Relaxed structures from a DFT study of H at the Σ9 (111)/(-1-15)[1-10] asymmetric tilt grain boundary in fcc Cu

They can include metastable forms and reference structures, such as a clean host or a free molecule. Learned potentials proposed many of the starting structures, and made any amorphous part.

A periodic cell (Cu216H), relaxed in r2SCAN with the first 36 atoms held:
217
Lattice="7.5851 0 0 0 13.1378 0 0 6.1468 25.0538" pbc="T T T"
Cu 1.896 10.55 0.314
Cu 4.425 10.55 0.314
Cu 6.953 10.55 0.314
Cu 0.632 3.901 0.611
Cu 3.16 3.901 0.611
Cu 5.689 3.901 0.611
Cu 0.632 8.397 0.719
Cu 3.16 8.397 0.719
Cu 5.689 8.397 0.719
Cu 0.632 12.744 0.746
Cu 3.16 12.744 0.746
Cu 5.689 12.744 0.746
Cu 1.896 1.789 0.836
Cu 4.425 1.789 0.836
Cu 6.953 1.789 0.836
Cu 1.896 6.117 0.781
Cu 4.425 6.117 0.781
Cu 6.953 6.117 0.781
Cu 0.632 15.671 23.063
Cu 3.16 15.671 23.063
Cu 5.689 15.671 23.063
Cu 1.896 9.427 23.231
Cu 4.425 9.427 23.231
Cu 6.953 9.427 23.231
Cu 0.632 18.055 23.549
Cu 3.16 18.055 23.549
Cu 5.689 18.055 23.549
Cu 0.632 11.553 23.761
Cu 3.16 11.553 23.761
Cu 5.689 11.553 23.761
Cu 0.632 7.413 23.896
Cu 3.16 7.413 23.896
Cu 5.689 7.413 23.896
Cu 1.896 13.727 23.872
Cu 4.425 13.727 23.872
Cu 6.953 13.727 23.872
Cu 0.635 9.899 2.622
Cu 3.164 9.899 2.621
Cu 5.692 9.899 2.622
Cu 1.899 12.029 2.741
Cu 4.427 12.03 2.741
Cu 6.955 12.03 2.742
Cu 0.635 1.081 2.834
Cu 3.164 1.081 2.836
Cu 5.692 1.081 2.836
Cu 1.901 3.293 2.789
Cu 4.429 3.293 2.789
Cu 6.957 3.293 2.789
Cu 0.635 5.442 2.806
Cu 3.164 5.442 2.806
Cu 5.692 5.442 2.807
Cu 1.9 7.665 2.76
Cu 4.428 7.665 2.76
Cu 6.956 7.665 2.76
Cu 4.432 9.15 4.744
Cu 6.961 9.15 4.744
Cu 1.904 9.15 4.744
Cu 0.64 6.937 4.816
Cu 3.168 6.937 4.816
Cu 5.696 6.937 4.816
Cu 0.639 11.317 4.781
Cu 3.168 11.316 4.781
Cu 5.696 11.317 4.781
Cu 1.904 13.503 4.844
Cu 4.432 13.502 4.845
Cu 6.961 13.504 4.845
Cu 0.641 2.561 4.866
Cu 3.169 2.562 4.866
Cu 5.698 2.562 4.866
Cu 1.904 4.737 4.882
Cu 4.432 4.737 4.882
Cu 6.961 4.737 4.882
Cu 0.64 8.414 6.827
Cu 3.169 8.415 6.828
Cu 5.696 8.414 6.828
Cu 1.904 10.59 6.842
Cu 4.433 10.591 6.841
Cu 6.961 10.59 6.841
Cu 1.906 1.835 6.926
Cu 4.434 1.835 6.923
Cu 6.962 1.835 6.926
Cu 1.903 6.215 6.891
Cu 4.431 6.215 6.892
Cu 6.96 6.215 6.891
Cu 0.642 12.785 6.863
Cu 3.169 12.785 6.862
Cu 5.699 12.785 6.862
Cu 0.64 4 6.965
Cu 3.168 4.001 6.967
Cu 5.697 4.001 6.967
Cu 0.643 5.485 8.944
Cu 3.171 5.488 8.947
Cu 5.7 5.488 8.947
Cu 1.909 7.709 8.903
Cu 4.437 7.71 8.906
Cu 6.966 7.709 8.903
Cu 0.644 9.86 8.916
Cu 3.175 9.86 8.918
Cu 5.699 9.86 8.918
Cu 1.91 12.072 8.875
Cu 4.439 12.074 8.871
Cu 6.968 12.072 8.875
Cu 0.646 14.259 8.964
Cu 3.175 14.259 8.963
Cu 5.703 14.259 8.963
Cu 1.909 3.248 9.091
Cu 4.438 3.249 9.088
Cu 6.965 3.249 9.091
Cu 0.649 7.031 10.929
Cu 3.178 7.034 10.931
Cu 5.705 7.033 10.931
Cu 0.65 11.361 10.874
Cu 3.18 11.366 10.868
Cu 5.706 11.366 10.868
Cu 1.91 4.756 10.983
Cu 4.437 4.755 10.982
Cu 6.965 4.756 10.983
Cu 1.913 13.559 10.963
Cu 4.441 13.56 10.964
Cu 6.969 13.56 10.963
Cu 6.971 9.25 11.087
Cu 1.919 9.251 11.087
Cu 4.446 9.253 11.11
Cu 0.646 15.751 11.423
Cu 3.175 15.75 11.422
Cu 5.702 15.75 11.422
Cu 0.64 5.544 12.89
Cu 3.17 5.553 12.889
Cu 5.695 5.552 12.889
Cu 1.917 11.897 12.853
Cu 4.439 11.901 12.852
Cu 6.962 11.898 12.854
Cu 1.939 7.732 12.992
Cu 4.434 7.743 13.013
Cu 6.928 7.731 12.992
Cu 1.914 14.375 13.226
Cu 4.441 14.375 13.226
Cu 6.97 14.376 13.226
Cu 0.644 9.929 13.526
Cu 3.188 9.894 13.554
Cu 5.687 9.894 13.554
Cu 1.905 3.616 13.734
Cu 4.432 3.617 13.73
Cu 6.96 3.616 13.734
H 0.647 8.317 14.094
Cu 0.646 12.735 14.721
Cu 3.176 12.742 14.723
Cu 5.702 12.742 14.723
Cu 1.91 6.083 14.878
Cu 4.43 6.109 14.871
Cu 6.95 6.082 14.879
Cu 1.943 8.512 15.339
Cu 4.439 8.512 15.32
Cu 6.934 8.51 15.34
Cu 0.645 15.126 15.276
Cu 3.173 15.131 15.277
Cu 5.701 15.131 15.277
Cu 1.909 10.908 15.787
Cu 4.434 10.898 15.775
Cu 6.961 10.907 15.786
Cu 0.636 4.322 15.957
Cu 3.172 4.322 15.96
Cu 5.686 4.322 15.96
Cu 1.908 13.427 16.72
Cu 4.436 13.426 16.72
Cu 6.965 13.427 16.72
Cu 0.64 6.872 16.84
Cu 3.168 6.879 16.836
Cu 5.697 6.879 16.837
Cu 0.642 9.277 17.364
Cu 3.171 9.278 17.364
Cu 5.697 9.279 17.363
Cu 1.904 15.823 17.368
Cu 4.432 15.819 17.372
Cu 6.96 15.823 17.369
Cu 0.637 11.652 17.911
Cu 3.167 11.654 17.911
Cu 5.693 11.653 17.91
Cu 1.901 5.109 18.018
Cu 4.428 5.113 18.019
Cu 6.956 5.109 18.018
Cu 0.64 14.155 18.767
Cu 3.167 14.154 18.769
Cu 5.698 14.154 18.768
Cu 1.903 7.617 18.886
Cu 4.431 7.617 18.885
Cu 6.959 7.617 18.886
Cu 1.899 9.99 19.43
Cu 4.428 9.989 19.428
Cu 6.955 9.99 19.43
Cu 0.637 16.578 19.416
Cu 3.166 16.579 19.417
Cu 5.693 16.579 19.417
Cu 1.899 12.389 19.949
Cu 4.428 12.389 19.95
Cu 6.957 12.389 19.949
Cu 0.633 5.837 20.058
Cu 3.162 5.837 20.06
Cu 5.69 5.837 20.059
Cu 1.903 14.945 20.834
Cu 4.43 14.944 20.835
Cu 6.959 14.945 20.834
Cu 0.635 8.379 21.022
Cu 3.164 8.379 21.024
Cu 5.691 8.379 21.024
Cu 0.629 10.767 21.459
Cu 3.158 10.767 21.457
Cu 5.685 10.767 21.458
Cu 1.896 17.277 21.506
Cu 4.425 17.276 21.506
Cu 6.954 17.277 21.505
Cu 0.637 13.167 21.9
Cu 3.165 13.166 21.901
Cu 5.694 13.166 21.901
Cu 1.895 6.527 22.047
Cu 4.424 6.527 22.048
Cu 6.953 6.527 22.047

A periodic cell (Cu216H), relaxed in r2SCAN with the first 36 atoms held:
217
Lattice="7.5851 0 0 0 13.1378 0 0 6.1468 25.0538" pbc="T T T"
Cu 1.896 10.55 0.314
Cu 4.425 10.55 0.314
Cu 6.953 10.55 0.314
Cu 0.632 3.901 0.611
Cu 3.16 3.901 0.611
Cu 5.689 3.901 0.611
Cu 0.632 8.397 0.719
Cu 3.16 8.397 0.719
Cu 5.689 8.397 0.719
Cu 0.632 12.744 0.746
Cu 3.16 12.744 0.746
Cu 5.689 12.744 0.746
Cu 1.896 1.789 0.836
Cu 4.425 1.789 0.836
Cu 6.953 1.789 0.836
Cu 1.896 6.117 0.781
Cu 4.425 6.117 0.781
Cu 6.953 6.117 0.781
Cu 0.632 15.671 23.063
Cu 3.16 15.671 23.063
Cu 5.689 15.671 23.063
Cu 1.896 9.427 23.231
Cu 4.425 9.427 23.231
Cu 6.953 9.427 23.231
Cu 0.632 18.055 23.549
Cu 3.16 18.055 23.549
Cu 5.689 18.055 23.549
Cu 0.632 11.553 23.761
Cu 3.16 11.553 23.761
Cu 5.689 11.553 23.761
Cu 0.632 7.413 23.896
Cu 3.16 7.413 23.896
Cu 5.689 7.413 23.896
Cu 1.896 13.727 23.872
Cu 4.425 13.727 23.872
Cu 6.953 13.727 23.872
Cu 0.634 9.902 2.62
Cu 3.164 9.902 2.621
Cu 5.689 9.902 2.621
Cu 1.898 12.033 2.739
Cu 4.426 12.034 2.741
Cu 6.955 12.033 2.739
Cu 0.634 1.086 2.832
Cu 3.163 1.088 2.833
Cu 5.691 1.087 2.833
Cu 1.899 3.299 2.79
Cu 4.428 3.299 2.79
Cu 6.956 3.299 2.789
Cu 0.634 5.445 2.808
Cu 3.163 5.447 2.811
Cu 5.691 5.447 2.811
Cu 1.899 7.667 2.761
Cu 4.427 7.668 2.764
Cu 6.956 7.667 2.762
Cu 1.904 9.155 4.741
Cu 4.432 9.154 4.749
Cu 6.959 9.156 4.742
Cu 0.639 6.941 4.819
Cu 3.168 6.945 4.825
Cu 5.696 6.944 4.825
Cu 0.639 11.322 4.777
Cu 3.167 11.323 4.777
Cu 5.696 11.323 4.778
Cu 1.902 13.513 4.837
Cu 4.431 13.514 4.837
Cu 6.96 13.512 4.837
Cu 0.639 2.57 4.865
Cu 3.168 2.572 4.869
Cu 5.696 2.571 4.868
Cu 1.903 4.745 4.888
Cu 4.431 4.746 4.89
Cu 6.96 4.745 4.888
Cu 0.64 8.423 6.822
Cu 3.168 8.425 6.839
Cu 5.697 8.425 6.839
Cu 1.906 10.6 6.837
Cu 4.432 10.603 6.837
Cu 6.958 10.6 6.838
Cu 0.641 12.799 6.848
Cu 3.17 12.802 6.847
Cu 5.697 12.802 6.848
Cu 1.905 1.846 6.926
Cu 4.433 1.85 6.926
Cu 6.962 1.846 6.925
Cu 1.902 6.224 6.902
Cu 4.432 6.225 6.905
Cu 6.962 6.223 6.902
Cu 0.639 4.007 6.973
Cu 3.168 4.013 6.979
Cu 5.697 4.013 6.978
Cu 1.922 7.713 8.911
Cu 4.436 7.727 8.928
Cu 6.951 7.712 8.91
Cu 0.643 9.905 8.901
Cu 3.18 9.879 8.923
Cu 5.693 9.88 8.923
Cu 1.914 12.098 8.852
Cu 4.438 12.099 8.851
Cu 6.963 12.098 8.852
Cu 0.643 5.484 8.956
Cu 3.17 5.502 8.966
Cu 5.7 5.502 8.966
Cu 0.644 14.274 8.963
Cu 3.174 14.276 8.962
Cu 5.7 14.276 8.961
Cu 1.908 3.259 9.104
Cu 4.436 3.265 9.104
Cu 6.963 3.259 9.104
H 0.647 8.535 10.075
Cu 0.649 11.423 10.84
Cu 3.182 11.407 10.841
Cu 5.703 11.406 10.841
Cu 1.909 4.769 11.001
Cu 4.436 4.765 11.004
Cu 6.963 4.768 11.001
Cu 0.646 7.013 10.979
Cu 3.182 7.049 10.963
Cu 5.695 7.049 10.963
Cu 1.914 13.581 10.963
Cu 4.44 13.578 10.963
Cu 6.965 13.581 10.963
Cu 4.445 9.283 11.131
Cu 1.94 9.321 11.212
Cu 6.951 9.32 11.211
Cu 0.645 15.76 11.441
Cu 3.172 15.76 11.441
Cu 5.702 15.76 11.439
Cu 1.91 11.848 12.841
Cu 6.968 11.849 12.841
Cu 4.439 11.859 12.845
Cu 0.637 5.548 12.919
Cu 3.166 5.557 12.912
Cu 5.695 5.557 12.912
Cu 4.428 7.747 13.031
Cu 1.904 7.732 13.052
Cu 6.953 7.731 13.051
Cu 1.913 14.348 13.229
Cu 6.972 14.349 13.229
Cu 4.443 14.354 13.229
Cu 0.645 9.864 13.613
Cu 3.173 9.87 13.606
Cu 5.703 9.869 13.605
Cu 1.904 3.599 13.724
Cu 4.43 3.605 13.721
Cu 6.957 3.6 13.724
Cu 0.646 12.715 14.71
Cu 3.174 12.718 14.711
Cu 5.705 12.718 14.711
Cu 1.9 6.099 14.896
Cu 4.428 6.108 14.887
Cu 6.957 6.099 14.896
Cu 4.442 8.501 15.347
Cu 0.644 15.114 15.27
Cu 3.173 15.116 15.271
Cu 5.701 15.116 15.271
Cu 1.914 8.498 15.357
Cu 6.97 8.498 15.356
Cu 1.906 10.89 15.789
Cu 4.434 10.89 15.785
Cu 6.963 10.889 15.789
Cu 0.636 4.311 15.946
Cu 3.166 4.314 15.947
Cu 5.689 4.315 15.947
Cu 1.906 13.416 16.709
Cu 4.435 13.416 16.709
Cu 6.964 13.416 16.71
Cu 0.64 6.874 16.853
Cu 3.17 6.875 16.851
Cu 5.695 6.874 16.851
Cu 0.642 9.275 17.378
Cu 3.173 9.274 17.377
Cu 5.697 9.274 17.376
Cu 1.903 15.814 17.36
Cu 4.43 15.814 17.362
Cu 6.958 15.814 17.36
Cu 3.165 11.65 17.911
Cu 5.693 11.65 17.911
Cu 0.636 11.651 17.913
Cu 1.9 5.101 18.012
Cu 4.428 5.101 18.014
Cu 6.957 5.101 18.012
Cu 0.638 14.149 18.76
Cu 3.167 14.149 18.76
Cu 5.695 14.148 18.759
Cu 1.904 7.614 18.895
Cu 4.432 7.614 18.896
Cu 6.96 7.614 18.895
Cu 1.9 9.99 19.436
Cu 4.429 9.99 19.437
Cu 6.956 9.989 19.436
Cu 0.636 16.572 19.411
Cu 3.164 16.573 19.412
Cu 5.693 16.572 19.411
Cu 1.898 12.39 19.95
Cu 4.426 12.39 19.95
Cu 6.955 12.389 19.95
Cu 0.634 5.829 20.056
Cu 3.162 5.83 20.057
Cu 5.691 5.829 20.057
Cu 1.901 14.942 20.829
Cu 4.43 14.941 20.828
Cu 6.958 14.941 20.829
Cu 0.636 8.378 21.029
Cu 3.165 8.379 21.03
Cu 5.693 8.379 21.03
Cu 0.629 10.768 21.46
Cu 3.157 10.768 21.46
Cu 5.686 10.768 21.46
Cu 1.897 17.272 21.505
Cu 4.425 17.271 21.504
Cu 6.954 17.271 21.504
Cu 0.636 13.167 21.901
Cu 3.164 13.168 21.901
Cu 5.692 13.167 21.901
Cu 1.896 6.524 22.046
Cu 4.425 6.523 22.046
Cu 6.954 6.523 22.046

A periodic cell (Cu216H), relaxed in r2SCAN with the first 36 atoms held:
217
Lattice="7.5851 0 0 0 13.1378 0 0 6.1468 25.0538" pbc="T T T"
Cu 1.896 10.55 0.314
Cu 4.425 10.55 0.314
Cu 6.953 10.55 0.314
Cu 0.632 3.901 0.611
Cu 3.16 3.901 0.611
Cu 5.689 3.901 0.611
Cu 0.632 8.397 0.719
Cu 3.16 8.397 0.719
Cu 5.689 8.397 0.719
Cu 0.632 12.744 0.746
Cu 3.16 12.744 0.746
Cu 5.689 12.744 0.746
Cu 1.896 1.789 0.836
Cu 4.425 1.789 0.836
Cu 6.953 1.789 0.836
Cu 1.896 6.117 0.781
Cu 4.425 6.117 0.781
Cu 6.953 6.117 0.781
Cu 0.632 15.671 23.063
Cu 3.16 15.671 23.063
Cu 5.689 15.671 23.063
Cu 1.896 9.427 23.231
Cu 4.425 9.427 23.231
Cu 6.953 9.427 23.231
Cu 0.632 18.055 23.549
Cu 3.16 18.055 23.549
Cu 5.689 18.055 23.549
Cu 0.632 11.553 23.761
Cu 3.16 11.553 23.761
Cu 5.689 11.553 23.761
Cu 0.632 7.413 23.896
Cu 3.16 7.413 23.896
Cu 5.689 7.413 23.896
Cu 1.896 13.727 23.872
Cu 4.425 13.727 23.872
Cu 6.953 13.727 23.872
Cu 0.635 9.897 2.622
Cu 3.163 9.896 2.622
Cu 5.691 9.896 2.624
Cu 1.898 12.028 2.74
Cu 4.428 12.028 2.741
Cu 6.954 12.027 2.741
Cu 0.634 1.079 2.835
Cu 3.162 1.079 2.835
Cu 5.691 1.079 2.836
Cu 1.9 3.291 2.79
Cu 4.429 3.291 2.791
Cu 6.957 3.291 2.791
Cu 0.635 5.44 2.808
Cu 3.163 5.44 2.808
Cu 5.691 5.441 2.808
Cu 1.898 7.661 2.76
Cu 4.427 7.663 2.762
Cu 6.955 7.663 2.762
Cu 1.903 9.145 4.742
Cu 4.432 9.147 4.748
Cu 6.96 9.146 4.747
Cu 0.639 6.934 4.819
Cu 3.167 6.933 4.819
Cu 5.695 6.934 4.821
Cu 0.638 11.314 4.778
Cu 3.168 11.314 4.777
Cu 5.695 11.313 4.783
Cu 1.903 13.5 4.844
Cu 4.43 13.501 4.843
Cu 6.96 13.501 4.844
Cu 0.64 2.557 4.87
Cu 3.168 2.558 4.869
Cu 5.696 2.558 4.87
Cu 1.902 4.732 4.882
Cu 4.431 4.734 4.885
Cu 6.959 4.734 4.885
Cu 0.641 8.406 6.831
Cu 3.167 8.407 6.831
Cu 5.697 8.41 6.835
Cu 1.904 10.587 6.831
Cu 4.434 10.589 6.844
Cu 6.959 10.59 6.843
Cu 1.905 1.83 6.932
Cu 4.433 1.831 6.931
Cu 6.962 1.831 6.932
Cu 1.903 6.204 6.892
Cu 4.432 6.209 6.896
Cu 6.959 6.209 6.897
Cu 0.639 12.782 6.861
Cu 3.171 12.782 6.861
Cu 5.697 12.788 6.858
Cu 0.639 3.995 6.97
Cu 3.167 3.995 6.97
Cu 5.696 3.996 6.97
Cu 1.908 7.684 8.905
Cu 4.438 7.695 8.914
Cu 6.963 7.695 8.915
Cu 0.612 9.835 8.905
Cu 3.204 9.835 8.905
Cu 5.7 9.855 8.934
Cu 1.909 12.096 8.863
Cu 4.448 12.078 8.871
Cu 6.957 12.079 8.872
Cu 0.642 5.477 8.953
Cu 3.172 5.476 8.953
Cu 5.699 5.478 8.954
Cu 0.643 14.256 8.976
Cu 3.175 14.256 8.976
Cu 5.701 14.262 8.975
Cu 1.908 3.244 9.098
Cu 4.435 3.246 9.097
Cu 6.965 3.246 9.097
H 1.913 10.549 9.955
Cu 0.647 7.03 10.942
Cu 3.174 7.029 10.941
Cu 5.703 7.022 10.943
Cu 0.618 11.38 10.897
Cu 3.208 11.38 10.897
Cu 5.705 11.363 10.881
Cu 1.907 4.754 10.992
Cu 4.436 4.75 10.994
Cu 6.963 4.751 10.993
Cu 1.911 13.565 10.983
Cu 4.44 13.552 10.977
Cu 6.968 13.552 10.977
Cu 4.455 9.24 11.127
Cu 6.96 9.241 11.128
Cu 1.916 9.23 11.18
Cu 0.644 15.749 11.436
Cu 3.173 15.748 11.434
Cu 5.702 15.741 11.424
Cu 0.636 5.545 12.899
Cu 3.166 5.545 12.899
Cu 5.694 5.548 12.9
Cu 1.91 11.877 12.888
Cu 4.442 11.871 12.887
Cu 6.963 11.871 12.887
Cu 1.9 7.713 13.032
Cu 4.428 7.725 13.018
Cu 6.956 7.725 13.019
Cu 1.914 14.368 13.241
Cu 4.443 14.366 13.235
Cu 6.969 14.366 13.236
Cu 0.645 9.855 13.552
Cu 3.171 9.856 13.553
Cu 5.7 9.855 13.563
Cu 1.902 3.612 13.735
Cu 4.431 3.61 13.732
Cu 6.957 3.611 13.732
Cu 0.644 12.75 14.739
Cu 3.175 12.75 14.739
Cu 5.703 12.749 14.74
Cu 1.899 6.102 14.88
Cu 4.426 6.106 14.877
Cu 6.957 6.106 14.877
Cu 1.912 8.506 15.329
Cu 4.439 8.505 15.325
Cu 6.971 8.505 15.326
Cu 0.643 15.137 15.283
Cu 3.172 15.137 15.283
Cu 5.7 15.136 15.283
Cu 1.905 10.895 15.762
Cu 4.433 10.894 15.762
Cu 6.963 10.894 15.761
Cu 0.634 4.33 15.957
Cu 3.164 4.33 15.957
Cu 5.691 4.331 15.954
Cu 1.906 13.436 16.729
Cu 4.435 13.436 16.73
Cu 6.963 13.436 16.73
Cu 0.639 6.882 16.836
Cu 3.168 6.882 16.836
Cu 5.696 6.882 16.834
Cu 0.641 9.281 17.357
Cu 3.17 9.281 17.357
Cu 5.699 9.28 17.356
Cu 1.902 15.83 17.372
Cu 4.431 15.831 17.372
Cu 6.958 15.831 17.372
Cu 0.636 11.653 17.899
Cu 3.165 11.653 17.9
Cu 5.693 11.653 17.897
Cu 1.899 5.117 18.018
Cu 4.427 5.117 18.018
Cu 6.955 5.117 18.017
Cu 0.639 14.161 18.773
Cu 3.167 14.161 18.773
Cu 5.695 14.161 18.774
Cu 1.903 7.621 18.881
Cu 4.432 7.621 18.881
Cu 6.959 7.621 18.881
Cu 1.899 9.993 19.424
Cu 4.428 9.993 19.424
Cu 6.956 9.993 19.424
Cu 0.635 16.584 19.419
Cu 3.164 16.584 19.419
Cu 5.692 16.585 19.419
Cu 1.899 12.39 19.944
Cu 4.427 12.39 19.943
Cu 6.955 12.39 19.943
Cu 0.633 5.842 20.059
Cu 3.162 5.842 20.059
Cu 5.69 5.843 20.06
Cu 1.901 14.948 20.837
Cu 4.429 14.949 20.837
Cu 6.958 14.948 20.837
Cu 0.636 8.381 21.018
Cu 3.164 8.381 21.018
Cu 5.693 8.381 21.019
Cu 0.628 10.768 21.456
Cu 3.157 10.767 21.455
Cu 5.685 10.768 21.456
Cu 1.896 17.279 21.507
Cu 4.425 17.28 21.507
Cu 6.953 17.28 21.507
Cu 0.635 13.166 21.898
Cu 3.164 13.166 21.898
Cu 5.692 13.166 21.898
Cu 1.896 6.53 22.047
Cu 4.425 6.531 22.048
Cu 6.953 6.531 22.048

A periodic cell (Cu216H), relaxed in r2SCAN with the first 36 atoms held:
217
Lattice="7.5851 0 0 0 13.1378 0 0 6.1468 25.0538" pbc="T T T"
Cu 1.896 10.55 0.314
Cu 4.425 10.55 0.314
Cu 6.953 10.55 0.314
Cu 0.632 3.901 0.611
Cu 3.16 3.901 0.611
Cu 5.689 3.901 0.611
Cu 0.632 8.397 0.719
Cu 3.16 8.397 0.719
Cu 5.689 8.397 0.719
Cu 0.632 12.744 0.746
Cu 3.16 12.744 0.746
Cu 5.689 12.744 0.746
Cu 1.896 1.789 0.836
Cu 4.425 1.789 0.836
Cu 6.953 1.789 0.836
Cu 1.896 6.117 0.781
Cu 4.425 6.117 0.781
Cu 6.953 6.117 0.781
Cu 0.632 15.671 23.063
Cu 3.16 15.671 23.063
Cu 5.689 15.671 23.063
Cu 1.896 9.427 23.231
Cu 4.425 9.427 23.231
Cu 6.953 9.427 23.231
Cu 0.632 18.055 23.549
Cu 3.16 18.055 23.549
Cu 5.689 18.055 23.549
Cu 0.632 11.553 23.761
Cu 3.16 11.553 23.761
Cu 5.689 11.553 23.761
Cu 0.632 7.413 23.896
Cu 3.16 7.413 23.896
Cu 5.689 7.413 23.896
Cu 1.896 13.727 23.872
Cu 4.425 13.727 23.872
Cu 6.953 13.727 23.872
Cu 0.636 9.897 2.623
Cu 3.164 9.897 2.623
Cu 5.693 9.897 2.623
Cu 1.899 12.029 2.74
Cu 4.428 12.028 2.74
Cu 6.956 12.028 2.741
Cu 0.635 1.081 2.834
Cu 3.164 1.081 2.834
Cu 5.692 1.081 2.833
Cu 1.902 3.293 2.789
Cu 4.43 3.293 2.79
Cu 6.959 3.293 2.79
Cu 0.636 5.441 2.808
Cu 3.164 5.442 2.808
Cu 5.693 5.441 2.808
Cu 1.9 7.662 2.762
Cu 4.429 7.663 2.762
Cu 6.957 7.663 2.762
Cu 1.905 9.146 4.745
Cu 4.433 9.146 4.746
Cu 6.962 9.146 4.746
Cu 0.641 6.934 4.821
Cu 3.169 6.934 4.821
Cu 5.698 6.933 4.822
Cu 0.64 11.314 4.78
Cu 3.168 11.314 4.78
Cu 5.697 11.313 4.78
Cu 1.905 13.503 4.84
Cu 4.433 13.503 4.84
Cu 6.961 13.503 4.84
Cu 0.642 2.562 4.866
Cu 3.17 2.562 4.866
Cu 5.698 2.561 4.866
Cu 1.905 4.736 4.886
Cu 4.433 4.736 4.886
Cu 6.961 4.736 4.886
Cu 0.642 8.408 6.833
Cu 3.17 8.408 6.833
Cu 5.699 8.408 6.832
Cu 1.905 10.584 6.839
Cu 4.434 10.585 6.84
Cu 6.962 10.585 6.84
Cu 1.907 1.835 6.923
Cu 4.435 1.835 6.923
Cu 6.964 1.835 6.923
Cu 1.905 6.21 6.901
Cu 4.433 6.21 6.901
Cu 6.963 6.21 6.901
Cu 0.643 12.785 6.855
Cu 3.171 12.785 6.855
Cu 5.699 12.784 6.855
Cu 0.642 4 6.972
Cu 3.17 4 6.972
Cu 5.698 4 6.972
Cu 1.911 7.704 8.912
Cu 4.439 7.704 8.912
Cu 6.968 7.704 8.912
Cu 0.646 9.851 8.92
Cu 3.175 9.851 8.92
Cu 5.703 9.851 8.92
Cu 1.912 12.066 8.858
Cu 4.441 12.069 8.86
Cu 6.968 12.069 8.86
Cu 0.646 5.483 8.964
Cu 3.173 5.482 8.964
Cu 5.702 5.484 8.962
Cu 0.647 14.258 8.959
Cu 3.176 14.258 8.96
Cu 5.704 14.257 8.958
Cu 1.91 3.25 9.093
Cu 4.439 3.25 9.094
Cu 6.967 3.25 9.093
Cu 0.65 7.04 10.942
Cu 3.179 7.039 10.942
Cu 5.707 7.041 10.941
Cu 0.651 11.363 10.853
Cu 3.183 11.363 10.853
Cu 5.709 11.364 10.854
Cu 1.914 13.534 10.944
Cu 1.911 4.744 11.011
Cu 4.44 4.747 11.006
Cu 6.967 4.747 11.005
Cu 4.444 13.54 10.954
Cu 6.971 13.539 10.954
Cu 1.919 9.259 11.114
Cu 4.448 9.258 11.115
Cu 6.975 9.258 11.115
Cu 0.648 15.723 11.398
Cu 3.177 15.723 11.399
Cu 5.705 15.726 11.391
Cu 1.914 11.85 12.843
Cu 4.443 11.865 12.846
Cu 6.97 11.863 12.846
Cu 0.638 5.583 12.903
Cu 3.17 5.583 12.904
Cu 5.697 5.585 12.898
Cu 1.904 7.76 13.019
Cu 4.432 7.757 13.02
Cu 6.962 7.758 13.02
Cu 1.916 14.323 13.198
Cu 4.446 14.358 13.209
Cu 6.971 14.356 13.207
Cu 1.903 3.59 13.577
Cu 0.645 9.878 13.595
Cu 3.178 9.878 13.593
Cu 5.703 9.878 13.587
Cu 4.442 3.616 13.669
Cu 6.948 3.615 13.665
Cu 0.65 12.724 14.709
Cu 3.176 12.726 14.709
Cu 5.706 12.734 14.711
Cu 1.902 6.136 14.875
Cu 4.434 6.126 14.875
Cu 6.955 6.125 14.875
Cu 0.614 15.112 15.246
Cu 3.204 15.114 15.247
Cu 1.915 8.517 15.339
Cu 4.444 8.514 15.338
Cu 6.97 8.514 15.338
Cu 5.702 15.137 15.253
H 1.904 16.343 15.443
Cu 1.909 10.899 15.787
Cu 4.438 10.901 15.783
Cu 6.964 10.9 15.783
Cu 5.694 4.326 15.929
Cu 0.61 4.353 15.947
Cu 3.194 4.356 15.95
Cu 1.909 13.414 16.71
Cu 4.436 13.429 16.707
Cu 6.967 13.429 16.708
Cu 0.642 6.88 16.841
Cu 3.171 6.881 16.841
Cu 5.699 6.886 16.844
Cu 0.645 9.278 17.369
Cu 3.173 9.277 17.369
Cu 5.702 9.282 17.37
Cu 1.905 15.822 17.373
Cu 4.442 15.824 17.364
Cu 6.953 15.823 17.363
Cu 0.638 11.652 17.911
Cu 3.17 11.652 17.91
Cu 5.696 11.66 17.907
Cu 1.902 5.12 18.024
Cu 4.432 5.11 18.014
Cu 6.956 5.109 18.013
Cu 0.64 14.156 18.757
Cu 3.17 14.155 18.756
Cu 5.698 14.154 18.763
Cu 1.906 7.62 18.89
Cu 4.434 7.619 18.889
Cu 6.963 7.619 18.889
Cu 1.902 9.994 19.432
Cu 4.431 9.993 19.432
Cu 6.958 9.994 19.432
Cu 0.637 16.58 19.41
Cu 3.167 16.58 19.411
Cu 5.694 16.578 19.416
Cu 1.901 12.395 19.947
Cu 4.428 12.394 19.948
Cu 6.959 12.394 19.949
Cu 0.634 5.838 20.061
Cu 3.165 5.838 20.061
Cu 5.692 5.836 20.057
Cu 1.903 14.945 20.829
Cu 4.43 14.945 20.829
Cu 6.961 14.945 20.829
Cu 0.637 8.381 21.025
Cu 3.167 8.381 21.026
Cu 5.695 8.381 21.026
Cu 0.631 10.77 21.458
Cu 3.159 10.77 21.458
Cu 5.687 10.771 21.457
Cu 1.897 17.276 21.505
Cu 4.425 17.275 21.506
Cu 6.954 17.275 21.505
Cu 0.638 13.169 21.901
Cu 3.165 13.169 21.901
Cu 5.694 13.169 21.9
Cu 1.897 6.528 22.047
Cu 4.426 6.527 22.047
Cu 6.953 6.527 22.047
